Relaxed crystal structures

Al4CON2 (I-42m), relaxed in r2SCAN:
{"group": "I-42m", "cell": {"a": 4.387, "c": 8.953}, "sites": [["Al", "8i", 0.2443, 0.2443, 0.1277], ["C", "2a", 0, 0, 0], ["O", "2b", 0, 0, 0.5], ["N", "4d", 0, 0.5, 0.25]]}

Cs3WO3N (P213), relaxed in r2SCAN:
{"group": "P2_13", "cell": {"a": 9.284}, "sites": [["Cs", "4a", 0.2772, 0.2772, 0.2772], ["Cs", "4a", 0.7527, 0.7527, 0.7527], ["Cs", "4a", 0.5224, 0.5224, 0.5224], ["W", "4a", -0.0155, -0.0155, -0.0155], ["N", "4a", 0.0944, 0.0944, 0.0944], ["O", "12b", 0.7945, 0.0328, 0.0092]]}

Cs3WO3N (P212121), relaxed in r2SCAN:
{"group": "P2_12_12_1", "cell": {"a": 8.705, "b": 9.497, "c": 9.625}, "sites": [["Cs", "4a", 0.0294, 0.0161, 0.4744], ["Cs", "4a", 0.0366, 0.4813, 0.4759], ["Cs", "4a", 0.1792, 0.7489, 0.7397], ["W", "4a", 0.2277, 0.7496, 0.2318], ["O", "4a", 0.0283, 0.7461, 0.293], ["O", "4a", 0.1749, 0.0932, 0.7964], ["O", "4a", 0.2305, 0.7518, 0.0409], ["N", "4a", 0.1779, 0.4056, 0.7884]]}

CsSnON (Pbca), relaxed in r2SCAN:
{"group": "Pbca", "cell": {"a": 6.262, "b": 12.241, "c": 17.572}, "sites": [["Cs", "8c", 0.742, 0.0099, 0.0618], ["Cs", "8c", 0.7966, 0.2542, 0.1847], ["Sn", "8c", 0.2524, -0.0001, 0.1944], ["Sn", "8c", 0.2813, 0.255, 0.0567], ["N", "8c", 0.5752, 0.2955, 0.0227], ["O", "8c", 0.1701, 0.3898, 0.112], ["N", "8c", 0.4402, 0.9797, 0.2857], ["O", "8c", 0.3128, 0.1456, 0.143]]}

RbHfON (Pbca), relaxed in r2SCAN:
{"group": "Pbca", "cell": {"a": 6.178, "b": 12.144, "c": 17.195}, "sites": [["Rb", "8c", 0.7619, 0.0019, 0.0619], ["Rb", "8c", 0.7787, 0.2641, 0.1799], ["Hf", "8c", 0.2658, 0.0125, 0.1907], ["Hf", "8c", 0.2645, 0.2673, 0.0636], ["N", "8c", 0.5415, 0.2961, 0.0075], ["O", "8c", 0.1509, 0.4121, 0.1026], ["N", "8c", 0.4581, 0.9822, 0.2814], ["O", "8c", 0.3103, 0.1698, 0.1568]]}

BaGaON (Pbca), relaxed in r2SCAN:
{"group": "Pbca", "cell": {"a": 5.432, "b": 11.328, "c": 16.669}, "sites": [["Ba", "8c", 0.7552, 0.0233, 0.0655], ["Ba", "8c", 0.8347, 0.2733, 0.1864], ["Ga", "8c", 0.258, 0.0146, 0.1827], ["Ga", "8c", 0.3108, 0.2673, 0.0681], ["O", "8c", 0.643, 0.2905, 0.027], ["N", "8c", 0.1769, 0.421, 0.0896], ["O", "8c", 0.43, 0.9701, 0.2802], ["N", "8c", 0.3266, 0.176, 0.1635]]}

BaGaON (Cmce), relaxed in r2SCAN:
{"group": "Cmce", "cell": {"a": 5.698, "b": 11.864, "c": 7.849}, "sites": [["Ba", "8f", 0, 0.3255, 0.0774], ["Ga", "8f", 0, 0.0542, 0.1383], ["N", "8f", 0, 0.1062, 0.9014], ["O", "8e", 0.25, 0.1307, 0.25]]}

Rb2HfTaON3 (Pbca), relaxed in r2SCAN:
{"group": "Pbca", "cell": {"a": 6.117, "b": 12.33, "c": 16.893}, "sites": [["Rb", "8c", 0.7403, -0.0011, 0.0681], ["Rb", "8c", 0.833, 0.2591, 0.1938], ["Ta", "8c", 0.2425, 0.0046, 0.1867], ["Hf", "8c", 0.3119, 0.2612, 0.0621], ["O", "8c", 0.6309, 0.2731, 0.0339], ["N", "8c", 0.2039, 0.4035, 0.101], ["N", "8c", 0.4519, 0.9801, 0.2709], ["N", "8c", 0.2683, 0.1507, 0.1465]]}

RbKHfTaON3 (Pbca), relaxed in r2SCAN:
{"group": "Pbca", "cell": {"a": 6.051, "b": 12.2, "c": 16.669}, "sites": [["K", "8c", 0.7382, -0.0074, 0.0666], ["Rb", "8c", 0.8266, 0.2586, 0.1916], ["Ta", "8c", 0.2442, 0.0064, 0.1869], ["Hf", "8c", 0.3096, 0.2643, 0.0626], ["O", "8c", 0.6295, 0.281, 0.0326], ["N", "8c", 0.1897, 0.4085, 0.0981], ["N", "8c", 0.4438, 0.9801, 0.2763], ["N", "8c", 0.2763, 0.1554, 0.1504]]}

Cs2HfTaON3 (Pbca), relaxed in r2SCAN:
{"group": "Pbca", "cell": {"a": 6.254, "b": 12.679, "c": 17.435}, "sites": [["Cs", "8c", 0.7455, 0.0002, 0.0679], ["Cs", "8c", 0.8226, 0.252, 0.1942], ["Ta", "8c", 0.2479, 0.0013, 0.1864], ["Hf", "8c", 0.3057, 0.2548, 0.0613], ["O", "8c", 0.6151, 0.2629, 0.0304], ["N", "8c", 0.221, 0.3881, 0.1128], ["N", "8c", 0.4743, 0.991, 0.2618], ["N", "8c", 0.2638, 0.1348, 0.1332]]}

RbKHfTaON3 (R3m), relaxed in r2SCAN:
{"group": "R3m", "cell": {"a": 3.217, "c": 38.848}, "sites": [["Hf", "3a", 0, 0, 0], ["O", "3a", 0, 0, 0.3654], ["K", "3a", 0, 0, 0.7492], ["N", "3a", 0, 0, 0.1362], ["Ta", "3a", 0, 0, 0.4968], ["N", "3a", 0, 0, 0.8571], ["Rb", "3a", 0, 0, 0.2492], ["N", "3a", 0, 0, 0.6412]]}

RbKHfTaON3 (Pbca), relaxed in r2SCAN:
{"group": "Pbca", "cell": {"a": 6.117, "b": 12.151, "c": 16.611}, "sites": [["Rb", "8c", 0.7378, -0.0006, 0.0716], ["K", "8c", 0.8512, 0.2661, 0.1957], ["Ta", "8c", 0.2366, 0.0075, 0.1863], ["Hf", "8c", 0.3188, 0.2637, 0.062], ["O", "8c", 0.6425, 0.2695, 0.0376], ["N", "8c", 0.2167, 0.4118, 0.0951], ["N", "8c", 0.4532, 0.9747, 0.2675], ["N", "8c", 0.2542, 0.1594, 0.1517]]}
